Relaxed structures from a DFT study of gaseous GaMe2(vinyl); name: dimethyl(vinyl)gallium

They can include metastable forms and fragments. An ion may have rearranged or come apart. Learned potentials proposed many of the starting structures.

The neutral form of GaMe2(vinyl) (4 C, 1 Ga and 9 H atoms, singlet), relaxed in ωB97X-D3(BJ):
14
pbc="F F F"
Ga -0.208 -0.309 -0.085
C 1.664 -0.875 -0.319
H 2.391 -0.067 -0.152
H 1.819 -1.274 -1.335
H 1.899 -1.695 0.381
C -1.673 -1.576 -0.442
H -1.508 -2.527 0.091
H -2.66 -1.184 -0.153
H -1.706 -1.82 -1.518
C 0.425 2.389 0.727
C -0.575 1.524 0.5
H 0.255 3.424 1.056
H 1.476 2.101 0.597
H -1.599 1.89 0.653

The cation of GaMe2(vinyl) (4 C, 1 Ga and 9 H atoms, charge +1, doublet), relaxed in ωB97X-D3(BJ):
14
pbc="F F F"
Ga 0.236 -0.068 -0.047
C 1.72 -1.158 -0.601
H 2.654 -0.589 -0.477
H 1.604 -1.441 -1.658
H 1.765 -2.07 0.013
C -1.57 -1.503 -0.414
H -1.922 -1.506 0.626
H -2.089 -0.847 -1.124
H -1.086 -2.406 -0.8
C 0.129 2.547 0.941
C -0.631 1.487 0.623
H -0.315 3.47 1.334
H 1.221 2.557 0.832
H -1.717 1.526 0.751

The anion of GaMe2(vinyl) (4 C, 1 Ga and 9 H atoms, charge -1, doublet), relaxed in ωB97X-D3(BJ):
14
pbc="F F F"
Ga 0.19 -0.494 0.659
C -1.36 -1.277 -0.391
H -2.094 -1.766 0.275
H -1.886 -0.471 -0.941
H -1.026 -2.025 -1.13
C -0.436 0.79 2.104
H 0.414 1.263 2.626
H -1.057 0.283 2.863
H -1.046 1.597 1.653
C 1.503 0.271 -1.93
C 1.492 0.4 -0.588
H 0.751 -0.34 -2.451
H 2.256 0.747 -2.58
H 2.3 1.025 -0.169
